Relaxed surfaces of Mn2GeMgAsLi (P4mm)

Miller indices refer to the conventional cell with roughly a = 3.9 Å, c = 6.3 Å. A slab's termination, or an adsorbate's site, needn't be the most stable one. Unless it was free, the lattice is the bulk crystal's, which may come from another functional.

A (001) slab (2 As, 2 Ge, 2 Li, 2 Mg and 4 Mn atoms, net moment 0.3 μB), relaxed in PBEsol with the first 4 atoms held:
12
Lattice="3.7623 0 0 0 3.7623 0 0 0 25.0112" pbc="T T F"
As 1.881 1.881 10.855
Li 0 0 11.452
Mg 1.881 1.881 13.559
Ge 0 0 14.215
Mg 1.881 1.881 7.228
Ge 0 0 7.77
Mn 1.881 0 9.354
Mn 0 1.881 9.354
Mn 1.881 0 15.738
Mn 0 1.881 15.738
As 1.881 1.881 17.257
Li 0 0 17.8
